Relaxed structures from a DFT study of Al at the coincidence interface of Cu(111) with Ti-terminated TiN(111)

They can include metastable forms and reference structures, such as a clean host or a free molecule. Learned potentials proposed many of the starting structures, and made any amorphous part.

A periodic cell (AlCu83N27Ti36), relaxed in r2SCAN with the first 30 atoms held:
147
Lattice="7.5849 4.3791 0 -7.5849 4.3791 0 0 0 24.2582" pbc="T T T"
N 0.834 1.48 19.421
N -1.695 2.94 19.379
N 3.362 2.94 19.379
N -4.223 4.399 19.422
N 0.834 4.399 19.422
N 5.89 4.399 19.422
N -1.695 5.859 19.421
N 3.362 5.859 19.421
N 0.834 7.319 19.379
Ti -2.522 1.507 20.564
Ti 2.535 1.507 20.564
Ti -0.041 2.94 20.564
Ti 5.016 2.94 20.564
Ti -2.522 4.372 20.564
Ti 2.535 4.372 20.564
Ti 0.006 5.886 20.564
Ti 2.488 7.319 20.564
Ti 0.006 8.751 20.564
Cu -0.501 0.865 22.843
Cu -4.088 2.943 22.843
Cu -1.695 2.94 22.771
Cu 0.969 2.943 22.843
Cu 3.362 2.94 22.771
Cu -5.552 5.01 22.843
Cu -0.495 5.01 22.843
Cu 4.561 5.01 22.843
Cu -3.029 5.244 22.843
Cu 2.027 5.244 22.843
Cu -1.56 7.322 22.843
Cu 0.834 7.319 22.771
Cu -2.934 2.186 0.649
Cu -0.419 2.239 0.65
Cu 2.123 2.187 0.651
Cu -6.779 4.39 0.652
Cu -4.22 4.399 0.654
Cu -1.722 4.39 0.65
Cu 0.837 4.398 0.654
Cu 3.335 4.39 0.652
Cu 5.893 4.398 0.654
Cu -2.947 6.618 0.652
Cu -0.405 6.565 0.651
Cu 2.109 6.618 0.651
Cu -1.684 1.478 2.711
Cu 0.838 1.477 2.707
Cu -5.484 3.673 2.714
Cu -2.958 3.663 2.711
Cu -0.427 3.672 2.711
Cu 2.1 3.663 2.715
Cu 4.629 3.671 2.715
Cu -4.213 5.858 2.715
Cu -1.689 5.855 2.706
Cu 0.845 5.857 2.713
Cu 3.368 5.856 2.706
Cu -0.43 8.041 2.714
Cu -0.423 0.745 4.771
Cu -4.217 2.938 4.771
Cu -1.687 2.938 4.763
Cu 0.841 2.938 4.771
Cu 3.37 2.938 4.777
Cu -5.48 5.13 4.773
Cu -2.952 5.125 4.77
Cu -0.419 5.127 4.77
Cu 2.109 5.128 4.774
Cu 4.637 5.127 4.769
Cu -1.688 7.312 4.774
Cu 0.841 7.317 4.771
Cu -2.948 2.213 6.822
Cu -0.421 2.203 6.822
Cu 2.104 2.216 6.836
Cu -6.736 4.397 6.833
Cu -4.216 4.401 6.836
Cu -1.677 4.397 6.822
Cu 0.853 4.399 6.835
Cu 3.385 4.399 6.836
Cu 5.902 4.389 6.835
Cu -2.95 6.577 6.836
Cu -0.418 6.589 6.833
Cu 2.109 6.585 6.833
Cu -1.71 1.473 8.876
Cu 0.848 1.476 8.891
Cu -5.468 3.637 8.9
Cu -0.396 3.642 8.876
Cu 4.649 3.626 8.902
Cu -2.933 3.696 8.878
Cu 2.141 3.693 8.903
Cu -4.245 5.869 8.902
Cu -1.676 5.855 8.891
Cu 0.823 5.868 8.9
Cu 3.378 5.858 8.891
Cu -0.395 8.063 8.901
Cu -0.472 0.847 10.969
Cu -4.09 2.94 10.975
Al -1.679 2.935 10.989
Cu 0.985 2.932 10.974
Cu -5.537 5.014 10.967
Cu -0.464 5.02 10.969
Cu 4.575 5.007 10.967
Cu -3.003 5.249 10.969
Cu 2.058 5.245 10.969
Cu -1.548 7.308 10.973
Cu 3.376 2.937 11.057
Cu 0.849 7.316 11.067
Ti -2.52 1.504 13.271
Ti 2.536 1.507 13.26
Ti -0.037 2.937 13.274
Ti 5.018 2.936 13.261
Ti -2.522 4.368 13.271
Ti 2.537 4.367 13.259
Ti 0.006 5.887 13.266
Ti 2.488 7.314 13.267
Ti 0.011 8.746 13.266
N -0.846 1.469 14.424
N -3.389 2.937 14.425
N 1.67 2.938 14.423
N -5.902 4.406 14.42
N -0.847 4.406 14.424
N 4.21 4.403 14.421
N -3.376 5.849 14.421
N 1.682 5.847 14.42
N -0.862 7.317 14.422
Ti 0.836 1.478 15.642
Ti 3.363 2.938 15.647
Ti -4.223 4.398 15.641
Ti 0.836 4.398 15.641
Ti 5.891 4.397 15.642
Ti -1.694 5.858 15.642
Ti 3.362 5.856 15.642
Ti 0.835 7.317 15.65
Ti -1.693 2.938 15.656
N -0.009 0.019 16.914
N -2.537 1.478 16.915
N 2.52 1.479 16.915
N -5.065 2.938 16.914
N -0.008 2.939 16.916
N 5.047 2.938 16.915
N -2.538 4.399 16.915
N 2.519 4.398 16.915
N -0.008 5.858 16.914
Ti -0.85 1.475 18.186
Ti -3.385 2.939 18.186
Ti 1.671 2.939 18.185
Ti -5.906 4.403 18.185
Ti -0.849 4.403 18.186
Ti 4.207 4.403 18.185
Ti -3.378 5.854 18.186
Ti 1.678 5.854 18.186
Ti -0.857 7.318 18.186

A periodic cell (AlCu83N27Ti36), relaxed in r2SCAN with the first 30 atoms held:
147
Lattice="7.5849 4.3791 0 -7.5849 4.3791 0 0 0 24.2582" pbc="T T T"
N 0.834 1.48 19.421
N -1.695 2.94 19.379
N 3.362 2.94 19.379
N -4.223 4.399 19.422
N 0.834 4.399 19.422
N 5.89 4.399 19.422
N -1.695 5.859 19.421
N 3.362 5.859 19.421
N 0.834 7.319 19.379
Ti -2.522 1.507 20.564
Ti 2.535 1.507 20.564
Ti -0.041 2.94 20.564
Ti 5.016 2.94 20.564
Ti -2.522 4.372 20.564
Ti 2.535 4.372 20.564
Ti 0.006 5.886 20.564
Ti 2.488 7.319 20.564
Ti 0.006 8.751 20.564
Cu -0.501 0.865 22.843
Cu -4.088 2.943 22.843
Cu -1.695 2.94 22.771
Cu 0.969 2.943 22.843
Cu 3.362 2.94 22.771
Cu -5.552 5.01 22.843
Cu -0.495 5.01 22.843
Cu 4.561 5.01 22.843
Cu -3.029 5.244 22.843
Cu 2.027 5.244 22.843
Cu -1.56 7.322 22.843
Cu 0.834 7.319 22.771
Cu -2.904 2.186 0.649
Cu 2.153 2.186 0.647
Cu -0.376 6.565 0.65
Cu -0.388 2.236 0.65
Cu -6.749 4.388 0.653
Cu -4.191 4.397 0.656
Cu -1.693 4.388 0.654
Cu 0.866 4.397 0.654
Cu 3.365 4.389 0.653
Cu 5.923 4.397 0.655
Cu -2.917 6.616 0.651
Cu 2.14 6.616 0.651
Cu -1.628 1.477 2.712
Cu 0.896 1.474 2.704
Cu -5.429 3.668 2.716
Cu -2.903 3.66 2.717
Cu -0.371 3.67 2.711
Cu 2.156 3.66 2.712
Cu 4.687 3.67 2.713
Cu -4.157 5.856 2.712
Cu -1.634 5.853 2.709
Cu 0.9 5.854 2.712
Cu 3.424 5.854 2.708
Cu -0.374 8.038 2.716
Cu -0.338 0.743 4.769
Cu -4.135 2.932 4.779
Cu -1.603 2.937 4.769
Cu 0.924 2.933 4.765
Cu 3.454 2.936 4.769
Cu -5.395 5.123 4.771
Cu -2.872 5.123 4.775
Cu -0.34 5.124 4.772
Cu 2.19 5.121 4.768
Cu 4.72 5.126 4.772
Cu -1.606 7.311 4.776
Cu 0.923 7.31 4.774
Cu -2.834 2.213 6.83
Cu -0.309 2.198 6.822
Cu 2.22 2.21 6.821
Cu -6.625 4.386 6.829
Cu -4.106 4.392 6.847
Cu -1.574 4.395 6.833
Cu 0.955 4.392 6.83
Cu 3.493 4.396 6.828
Cu 6.016 4.394 6.837
Cu -2.842 6.578 6.835
Cu -0.313 6.586 6.837
Cu 2.217 6.569 6.833
Cu -1.57 1.484 8.895
Cu 0.995 1.462 8.871
Cu -5.335 3.61 8.896
Cu -0.284 3.63 8.878
Cu 4.789 3.629 8.89
Cu -2.798 3.688 8.914
Cu 2.27 3.698 8.887
Cu -4.103 5.862 8.899
Cu -1.542 5.856 8.897
Cu 0.951 5.859 8.9
Cu 3.532 5.861 8.885
Cu -0.269 8.063 8.909
Al 1.125 2.934 10.949
Cu 2.256 5.286 10.948
Cu -0.293 0.865 10.957
Cu -3.918 2.928 11.006
Cu 3.524 2.944 11.043
Cu -5.331 4.966 10.951
Cu -0.302 5.006 10.959
Cu 4.772 5.001 10.951
Cu -2.821 5.259 10.96
Cu -1.419 7.31 11.005
Cu -1.533 2.934 11.073
Cu 0.967 7.314 11.059
Ti -2.538 1.51 13.259
Ti 2.509 1.521 13.257
Ti -0.049 2.936 13.32
Ti 5.018 2.935 13.267
Ti -2.537 4.364 13.26
Ti 2.51 4.352 13.254
Ti -0.008 5.894 13.264
Ti 2.49 7.315 13.26
Ti -0.006 8.74 13.264
N -0.862 1.459 14.424
N -3.4 2.937 14.427
N -5.913 4.406 14.414
N -0.862 4.415 14.424
N 4.196 4.405 14.411
N -3.388 5.849 14.412
N 1.672 5.847 14.414
N -0.872 7.317 14.433
N 1.655 2.938 14.451
Ti 3.354 2.938 15.647
Ti -4.232 4.399 15.637
Ti 0.825 4.404 15.649
Ti 5.882 4.401 15.642
Ti -1.703 5.854 15.643
Ti 3.353 5.856 15.637
Ti 0.829 7.318 15.646
Ti 0.825 1.473 15.65
Ti -1.705 2.938 15.653
N -0.016 0.017 16.917
N -2.544 1.478 16.915
N 2.515 1.479 16.915
N -5.071 2.938 16.913
N -0.015 2.939 16.919
N 5.04 2.939 16.916
N -2.544 4.399 16.915
N 2.514 4.398 16.915
N -0.015 5.86 16.916
Ti -0.853 1.474 18.188
Ti -3.388 2.939 18.183
Ti 1.669 2.939 18.186
Ti -5.908 4.402 18.186
Ti -0.852 4.403 18.188
Ti 4.204 4.403 18.185
Ti -3.381 5.854 18.186
Ti 1.676 5.854 18.186
Ti -0.859 7.318 18.184

A periodic cell (AlCu83N27Ti36), relaxed in r2SCAN with the first 30 atoms held:
147
Lattice="7.5849 4.3791 0 -7.5849 4.3791 0 0 0 24.2582" pbc="T T T"
N 0.834 1.48 19.421
N -1.695 2.94 19.379
N 3.362 2.94 19.379
N -4.223 4.399 19.422
N 0.834 4.399 19.422
N 5.89 4.399 19.422
N -1.695 5.859 19.421
N 3.362 5.859 19.421
N 0.834 7.319 19.379
Ti -2.522 1.507 20.564
Ti 2.535 1.507 20.564
Ti -0.041 2.94 20.564
Ti 5.016 2.94 20.564
Ti -2.522 4.372 20.564
Ti 2.535 4.372 20.564
Ti 0.006 5.886 20.564
Ti 2.488 7.319 20.564
Ti 0.006 8.751 20.564
Cu -0.501 0.865 22.843
Cu -4.088 2.943 22.843
Cu -1.695 2.94 22.771
Cu 0.969 2.943 22.843
Cu 3.362 2.94 22.771
Cu -5.552 5.01 22.843
Cu -0.495 5.01 22.843
Cu 4.561 5.01 22.843
Cu -3.029 5.244 22.843
Cu 2.027 5.244 22.843
Cu -1.56 7.322 22.843
Cu 0.834 7.319 22.771
Cu -0.42 2.238 0.65
Cu 2.123 2.186 0.649
Cu -2.935 2.186 0.652
Cu -6.779 4.389 0.65
Cu -4.221 4.398 0.654
Cu -1.723 4.39 0.652
Cu 0.836 4.397 0.655
Cu 3.336 4.39 0.652
Cu 5.893 4.398 0.654
Cu -2.947 6.618 0.652
Cu -0.406 6.565 0.651
Cu 2.108 6.616 0.652
Cu -1.685 1.479 2.713
Cu 0.839 1.476 2.701
Cu -5.485 3.67 2.713
Cu -2.961 3.664 2.715
Cu -0.428 3.671 2.714
Cu 2.1 3.662 2.713
Cu 4.632 3.673 2.715
Cu -4.212 5.858 2.713
Cu -1.689 5.855 2.709
Cu 0.844 5.854 2.714
Cu 3.367 5.855 2.71
Cu -0.429 8.041 2.714
Cu -0.423 0.746 4.766
Cu -4.22 2.935 4.776
Cu -1.693 2.94 4.77
Cu 0.839 2.934 4.767
Cu 3.373 2.94 4.77
Cu -5.48 5.126 4.766
Cu -2.953 5.127 4.776
Cu -0.424 5.124 4.776
Cu 2.106 5.122 4.776
Cu 4.636 5.129 4.775
Cu -1.686 7.313 4.776
Cu 0.84 7.311 4.77
Cu -2.954 2.214 6.836
Cu -0.428 2.205 6.823
Cu 2.112 2.214 6.822
Cu -6.736 4.388 6.822
Cu -4.213 4.395 6.839
Cu -1.682 4.396 6.838
Cu 0.844 4.394 6.84
Cu 3.383 4.396 6.836
Cu 5.901 4.395 6.839
Cu -2.948 6.582 6.839
Cu -0.422 6.587 6.838
Cu 2.104 6.575 6.836
Cu -1.724 1.486 8.905
Al 0.849 1.473 8.91
Cu -5.461 3.622 8.905
Cu -0.416 3.641 8.909
Cu 4.648 3.634 8.904
Cu -2.927 3.687 8.904
Cu 2.138 3.697 8.905
Cu -4.229 5.865 8.908
Cu -1.681 5.853 8.9
Cu 0.816 5.862 8.904
Cu 3.376 5.853 8.896
Cu -0.402 8.057 8.908
Cu -0.496 0.859 10.99
Cu -4.076 2.923 10.976
Cu 0.984 2.946 10.993
Cu -5.526 4.994 10.989
Cu -0.476 5.022 10.974
Cu 4.57 5.01 10.972
Cu -2.997 5.23 10.974
Cu 2.055 5.245 10.973
Cu -1.564 7.306 10.977
Cu -1.68 2.943 11.071
Cu 3.38 2.928 11.071
Cu 0.837 7.312 11.071
Ti -2.519 1.506 13.262
Ti 2.536 1.51 13.27
Ti -0.042 2.934 13.27
Ti 5.018 2.936 13.266
Ti -2.52 4.367 13.266
Ti 2.537 4.366 13.262
Ti 0.008 5.885 13.266
Ti 2.489 7.316 13.262
Ti 0.012 8.745 13.269
N -0.846 1.466 14.425
N -3.39 2.937 14.422
N 1.665 2.938 14.426
N -5.901 4.407 14.424
N -0.846 4.406 14.423
N 4.211 4.407 14.42
N -3.373 5.848 14.423
N 1.683 5.847 14.421
N -0.862 7.316 14.424
Ti 0.835 1.478 15.645
Ti -1.694 2.938 15.649
Ti 3.363 2.939 15.648
Ti -4.221 4.397 15.641
Ti 0.835 4.398 15.641
Ti 5.891 4.398 15.641
Ti -1.693 5.857 15.642
Ti 3.363 5.857 15.64
Ti 0.836 7.317 15.649
N -0.009 0.018 16.915
N -2.537 1.479 16.914
N 2.52 1.479 16.915
N -5.065 2.938 16.915
N -0.009 2.938 16.915
N 5.048 2.938 16.915
N -2.537 4.398 16.915
N 2.519 4.398 16.915
N -0.008 5.858 16.915
Ti -0.85 1.475 18.186
Ti -3.385 2.939 18.185
Ti 1.671 2.939 18.186
Ti -5.906 4.403 18.186
Ti -0.85 4.403 18.186
Ti 4.207 4.403 18.185
Ti -3.379 5.854 18.186
Ti 1.678 5.854 18.186
Ti -0.857 7.318 18.186

A periodic cell (AlCu83N27Ti36), relaxed in r2SCAN with the first 30 atoms held:
147
Lattice="7.5849 4.3791 0 -7.5849 4.3791 0 0 0 24.2582" pbc="T T T"
N 0.834 1.48 19.421
N -1.695 2.94 19.379
N 3.362 2.94 19.379
N -4.223 4.399 19.422
N 0.834 4.399 19.422
N 5.89 4.399 19.422
N -1.695 5.859 19.421
N 3.362 5.859 19.421
N 0.834 7.319 19.379
Ti -2.522 1.507 20.564
Ti 2.535 1.507 20.564
Ti -0.041 2.94 20.564
Ti 5.016 2.94 20.564
Ti -2.522 4.372 20.564
Ti 2.535 4.372 20.564
Ti 0.006 5.886 20.564
Ti 2.488 7.319 20.564
Ti 0.006 8.751 20.564
Cu -0.501 0.865 22.843
Cu -4.088 2.943 22.843
Cu -1.695 2.94 22.771
Cu 0.969 2.943 22.843
Cu 3.362 2.94 22.771
Cu -5.552 5.01 22.843
Cu -0.495 5.01 22.843
Cu 4.561 5.01 22.843
Cu -3.029 5.244 22.843
Cu 2.027 5.244 22.843
Cu -1.56 7.322 22.843
Cu 0.834 7.319 22.771
Cu -2.935 2.182 0.65
Cu -0.42 2.233 0.65
Cu -0.407 6.561 0.65
Cu 2.121 2.182 0.65
Cu -6.779 4.385 0.652
Cu -4.221 4.394 0.656
Cu -1.723 4.386 0.65
Cu 0.836 4.394 0.654
Cu 3.334 4.386 0.652
Cu 5.892 4.394 0.656
Cu -2.949 6.613 0.653
Cu 2.109 6.613 0.653
Cu -1.685 1.47 2.712
Cu 0.837 1.467 2.706
Cu -5.486 3.664 2.716
Cu -2.96 3.656 2.714
Cu -0.429 3.664 2.709
Cu 2.097 3.656 2.714
Cu 4.628 3.664 2.716
Cu -1.692 5.847 2.707
Cu 0.843 5.85 2.713
Cu 3.368 5.849 2.709
Cu -4.217 5.851 2.715
Cu -0.432 8.031 2.715
Cu -0.426 0.731 4.771
Cu -4.219 2.927 4.777
Cu -1.69 2.927 4.766
Cu 0.836 2.924 4.768
Cu 3.365 2.93 4.776
Cu -5.484 5.116 4.776
Cu -2.958 5.116 4.772
Cu -0.425 5.115 4.768
Cu 2.107 5.117 4.771
Cu 4.635 5.117 4.775
Cu -1.693 7.3 4.775
Cu 0.839 7.303 4.774
Cu -2.955 2.199 6.833
Cu -0.427 2.18 6.826
Cu 2.102 2.199 6.832
Cu -6.74 4.377 6.835
Cu -4.22 4.385 6.846
Cu -1.688 4.384 6.825
Cu 0.849 4.386 6.832
Cu 3.38 4.386 6.836
Cu 5.898 4.375 6.841
Cu -2.958 6.567 6.838
Cu -0.427 6.576 6.831
Cu 2.105 6.568 6.838
Cu 0.852 1.446 8.898
Cu -1.727 1.455 8.901
Cu -5.472 3.616 8.907
Al -0.409 3.611 8.921
Cu 4.643 3.617 8.905
Cu -2.942 3.672 8.908
Cu 2.142 3.67 8.906
Cu -4.245 5.848 8.906
Cu -1.692 5.845 8.901
Cu 3.367 5.837 8.899
Cu 0.812 5.857 8.906
Cu -0.401 8.051 8.904
Cu -0.485 0.855 10.975
Cu -4.096 2.91 10.975
Cu 0.982 2.915 10.994
Cu -5.539 4.997 10.978
Cu -0.507 5.021 10.992
Cu 4.564 5.008 10.974
Cu -3.023 5.228 10.981
Cu 2.034 5.229 10.979
Cu -1.565 7.31 10.974
Cu -1.7 2.927 11.077
Cu 3.374 2.929 11.065
Cu 0.833 7.309 11.066
Ti -2.521 1.505 13.264
Ti 2.535 1.508 13.264
Ti -0.042 2.939 13.271
Ti 5.018 2.935 13.264
Ti -2.518 4.37 13.267
Ti 2.539 4.367 13.263
Ti 0.011 5.889 13.272
Ti 2.489 7.317 13.263
Ti 0.011 8.749 13.263
N -0.846 1.469 14.422
N -3.39 2.938 14.422
N 1.667 2.939 14.425
N -5.902 4.408 14.421
N -0.845 4.409 14.425
N 4.212 4.406 14.421
N -3.374 5.848 14.422
N 1.685 5.848 14.423
N -0.861 7.319 14.423
Ti 0.835 1.479 15.642
Ti -1.693 2.939 15.649
Ti 3.364 2.939 15.648
Ti -4.222 4.399 15.64
Ti 0.836 4.399 15.643
Ti 5.892 4.399 15.64
Ti -1.693 5.858 15.643
Ti 3.363 5.858 15.641
Ti 0.836 7.319 15.649
N -0.009 0.019 16.915
N -2.536 1.479 16.914
N 2.52 1.479 16.914
N -5.065 2.939 16.915
N -0.009 2.939 16.915
N 5.048 2.939 16.915
N -2.537 4.399 16.915
N 2.52 4.399 16.915
N -0.008 5.859 16.915
Ti -0.85 1.475 18.186
Ti -3.385 2.939 18.185
Ti 1.671 2.939 18.186
Ti -5.906 4.403 18.185
Ti -0.85 4.403 18.186
Ti 4.207 4.403 18.185
Ti -3.378 5.854 18.186
Ti 1.679 5.855 18.186
Ti -0.857 7.318 18.186

A periodic cell (AlCu84N27Ti36), relaxed in r2SCAN with the first 30 atoms held:
148
Lattice="7.5849 4.3791 0 -7.5849 4.3791 0 0 0 24.2582" pbc="T T T"
N 0.834 1.48 19.421
N -1.695 2.94 19.379
N 3.362 2.94 19.379
N -4.223 4.399 19.422
N 0.834 4.399 19.422
N 5.89 4.399 19.422
N -1.695 5.859 19.421
N 3.362 5.859 19.421
N 0.834 7.319 19.379
Ti -2.522 1.507 20.564
Ti 2.535 1.507 20.564
Ti -0.041 2.94 20.564
Ti 5.016 2.94 20.564
Ti -2.522 4.372 20.564
Ti 2.535 4.372 20.564
Ti 0.006 5.886 20.564
Ti 2.488 7.319 20.564
Ti 0.006 8.751 20.564
Cu -0.501 0.865 22.843
Cu -4.088 2.943 22.843
Cu -1.695 2.94 22.771
Cu 0.969 2.943 22.843
Cu 3.362 2.94 22.771
Cu -5.552 5.01 22.843
Cu -0.495 5.01 22.843
Cu 4.561 5.01 22.843
Cu -3.029 5.244 22.843
Cu 2.027 5.244 22.843
Cu -1.56 7.322 22.843
Cu 0.834 7.319 22.771
Cu -2.933 2.188 0.637
Cu -0.418 2.24 0.637
Cu 2.124 2.187 0.638
Cu -6.78 4.391 0.638
Cu -4.22 4.4 0.644
Cu -1.724 4.391 0.638
Cu 0.837 4.4 0.639
Cu 3.334 4.393 0.638
Cu 5.893 4.401 0.643
Cu -2.948 6.621 0.638
Cu -0.407 6.566 0.637
Cu 2.109 6.622 0.637
Cu -1.684 1.482 2.688
Cu 0.842 1.478 2.682
Cu -5.485 3.676 2.693
Cu -2.959 3.665 2.694
Cu -0.428 3.674 2.686
Cu 2.099 3.668 2.686
Cu 4.627 3.677 2.689
Cu -4.213 5.861 2.693
Cu -1.694 5.857 2.682
Cu 0.841 5.861 2.685
Cu 3.366 5.864 2.682
Cu -0.431 8.044 2.689
Cu -0.419 0.753 4.731
Cu -4.22 2.945 4.748
Cu -1.686 2.943 4.735
Cu 0.845 2.941 4.729
Cu 3.367 2.945 4.736
Cu -5.476 5.132 4.746
Cu -2.954 5.127 4.747
Cu -0.426 5.127 4.73
Cu 2.102 5.137 4.73
Cu 4.631 5.136 4.731
Cu -1.692 7.316 4.732
Cu 0.838 7.32 4.736
Cu -2.944 2.226 6.783
Cu -0.404 2.22 6.775
Cu 2.11 2.218 6.794
Cu -6.732 4.392 6.784
Cu -4.213 4.402 6.825
Cu -1.681 4.4 6.794
Cu 0.844 4.403 6.782
Cu 3.358 4.414 6.775
Cu 5.901 4.402 6.761
Cu -2.962 6.59 6.784
Cu -0.423 6.576 6.776
Cu 2.103 6.592 6.794
Cu 0.844 1.439 8.825
Cu -1.648 1.503 8.779
Cu 4.602 3.694 8.78
Cu -1.721 5.887 8.825
Cu 3.412 5.886 8.825
Cu -0.421 8.013 8.783
Cu -5.46 3.614 8.878
Cu -2.903 3.719 8.877
Cu -0.408 3.687 8.858
Cu 2.089 3.679 8.859
Cu 0.85 5.847 8.86
Cu -4.272 5.882 8.877
Cu -0.396 0.535 10.837
Cu 4.813 5.268 10.83
Cu -1.894 7.411 10.835
Cu -1.142 2.733 11.011
Cu 3.28 3.527 11.014
Al 0.836 4.401 10.99
Cu 0.378 6.95 11.018
Cu 1.366 2.135 11.095
Cu -1.391 5.084 11.097
Cu 2.541 5.985 11.095
Cu -3.413 3.274 11.163
Cu -5.601 4.263 11.167
Cu -3.65 5.666 11.167
Ti -2.541 1.502 13.252
Ti 2.524 1.48 13.312
Ti -5.069 2.935 13.312
Ti 5.03 2.917 13.253
Ti -0.004 2.952 13.284
Ti -7.566 4.385 13.254
Ti -2.533 4.392 13.312
Ti 2.505 4.388 13.285
Ti 0.007 5.844 13.286
N -0.848 1.472 14.409
N 4.209 4.4 14.41
N -0.856 7.315 14.411
N -3.379 2.932 14.452
N 1.675 2.941 14.452
N -5.91 4.398 14.453
N -0.844 4.396 14.452
N -3.375 5.857 14.453
N 1.676 5.85 14.452
Ti 5.892 4.397 15.629
Ti 0.831 1.474 15.653
Ti -1.692 2.929 15.658
Ti 3.371 2.942 15.659
Ti -4.221 4.397 15.665
Ti 0.836 4.396 15.669
Ti -1.694 5.862 15.654
Ti 3.37 5.854 15.653
Ti 0.827 7.32 15.659
N -0.013 0.018 16.919
N -2.534 1.474 16.918
N 2.519 1.481 16.924
N -5.067 2.935 16.924
N -0.01 2.936 16.926
N 5.051 2.942 16.919
N -2.534 4.397 16.924
N 2.522 4.397 16.926
N -0.009 5.859 16.926
Ti -0.85 1.473 18.188
Ti -3.385 2.938 18.191
Ti 1.671 2.938 18.192
Ti -5.907 4.403 18.191
Ti -0.85 4.403 18.192
Ti 4.208 4.403 18.187
Ti -3.378 5.854 18.191
Ti 1.679 5.854 18.193
Ti -0.858 7.319 18.189

A periodic cell (AlCu84N27Ti36), relaxed in r2SCAN with the first 30 atoms held:
148
Lattice="7.5849 4.3791 0 -7.5849 4.3791 0 0 0 24.2582" pbc="T T T"
N 0.834 1.48 19.421
N -1.695 2.94 19.379
N 3.362 2.94 19.379
N -4.223 4.399 19.422
N 0.834 4.399 19.422
N 5.89 4.399 19.422
N -1.695 5.859 19.421
N 3.362 5.859 19.421
N 0.834 7.319 19.379
Ti -2.522 1.507 20.564
Ti 2.535 1.507 20.564
Ti -0.041 2.94 20.564
Ti 5.016 2.94 20.564
Ti -2.522 4.372 20.564
Ti 2.535 4.372 20.564
Ti 0.006 5.886 20.564
Ti 2.488 7.319 20.564
Ti 0.006 8.751 20.564
Cu -0.501 0.865 22.843
Cu -4.088 2.943 22.843
Cu -1.695 2.94 22.771
Cu 0.969 2.943 22.843
Cu 3.362 2.94 22.771
Cu -5.552 5.01 22.843
Cu -0.495 5.01 22.843
Cu 4.561 5.01 22.843
Cu -3.029 5.244 22.843
Cu 2.027 5.244 22.843
Cu -1.56 7.322 22.843
Cu 0.834 7.319 22.771
Cu -2.935 2.178 0.637
Cu -0.419 2.232 0.637
Cu 2.124 2.178 0.637
Cu -6.781 4.381 0.636
Cu -4.221 4.391 0.643
Cu -1.725 4.381 0.639
Cu 0.836 4.39 0.64
Cu 3.333 4.384 0.638
Cu 5.892 4.391 0.641
Cu -2.948 6.611 0.639
Cu -0.408 6.556 0.637
Cu 2.108 6.611 0.639
Cu -1.687 1.465 2.685
Cu 0.84 1.461 2.678
Cu -2.964 3.648 2.694
Cu 2.099 3.65 2.686
Cu -5.489 3.658 2.69
Cu -0.43 3.656 2.687
Cu 4.628 3.66 2.688
Cu -4.213 5.844 2.691
Cu -1.694 5.838 2.685
Cu 0.839 5.84 2.686
Cu 3.363 5.845 2.686
Cu -0.433 8.026 2.687
Cu -0.424 0.729 4.724
Cu -4.229 2.919 4.749
Cu -1.695 2.919 4.733
Cu 0.843 2.917 4.728
Cu 3.37 2.92 4.733
Cu -5.477 5.108 4.737
Cu -0.429 5.096 4.738
Cu 2.098 5.106 4.738
Cu 4.628 5.111 4.732
Cu -1.692 7.29 4.734
Cu 0.834 7.287 4.729
Cu -2.957 5.101 4.752
Cu -2.956 2.195 6.779
Cu -0.415 2.196 6.761
Cu 2.111 2.19 6.782
Cu -6.736 4.347 6.753
Cu -4.22 4.372 6.827
Cu -1.683 4.362 6.807
Cu 0.841 4.365 6.804
Cu 3.357 4.377 6.779
Cu 5.9 4.372 6.761
Cu -0.425 6.534 6.778
Cu -2.963 6.557 6.789
Cu 2.093 6.551 6.802
Cu 0.824 1.377 8.748
Cu -1.66 1.481 8.771
Cu 4.601 3.662 8.787
Cu 3.408 5.845 8.82
Cu -1.728 5.851 8.829
Cu -0.424 7.962 8.77
Cu -5.465 3.567 8.877
Cu -0.397 3.65 8.903
Cu -2.907 3.685 8.878
Cu 2.082 3.653 8.884
Cu -4.283 5.846 8.882
Cu 0.842 5.8 8.894
Cu -0.404 0.511 10.793
Cu 4.817 5.262 10.833
Cu -1.888 7.384 10.84
Al 1.367 2.149 10.959
Cu -1.141 2.714 11.05
Cu 3.297 3.53 11.033
Cu 0.388 6.939 11.021
Cu 0.84 4.409 11.088
Cu -1.374 5.06 11.084
Cu 2.538 5.972 11.079
Cu -3.418 3.263 11.163
Cu -5.598 4.265 11.159
Cu -3.634 5.657 11.182
Ti 0.023 0.019 13.239
Ti -2.539 1.507 13.252
Ti 2.527 1.484 13.332
Ti -5.069 2.937 13.305
Ti 5.03 2.925 13.256
Ti 0.003 2.955 13.297
Ti -2.528 4.394 13.308
Ti 2.503 4.395 13.278
Ti -0.001 5.849 13.278
N -0.846 1.475 14.41
N 4.208 4.405 14.41
N 1.674 5.856 14.446
N -0.853 7.321 14.408
N -3.379 2.935 14.45
N 1.68 2.946 14.459
N -5.911 4.398 14.451
N -0.844 4.4 14.451
N -3.369 5.861 14.454
Ti 5.895 4.402 15.626
Ti 0.832 1.476 15.659
Ti -1.691 2.933 15.658
Ti 3.372 2.945 15.661
Ti -4.22 4.399 15.664
Ti 0.837 4.4 15.664
Ti -1.693 5.862 15.654
Ti 3.369 5.858 15.652
Ti 0.83 7.324 15.655
N -0.013 0.019 16.918
N -2.534 1.476 16.917
N 2.521 1.482 16.925
N -5.067 2.937 16.923
N -0.01 2.939 16.926
N 5.052 2.944 16.919
N -2.533 4.399 16.925
N 2.522 4.399 16.925
N -0.008 5.861 16.925
Ti -0.85 1.474 18.188
Ti -3.385 2.939 18.19
Ti 1.672 2.939 18.193
Ti -5.907 4.403 18.191
Ti -0.849 4.403 18.192
Ti 4.209 4.404 18.187
Ti -3.378 5.855 18.192
Ti 1.679 5.855 18.192
Ti -0.858 7.32 18.187
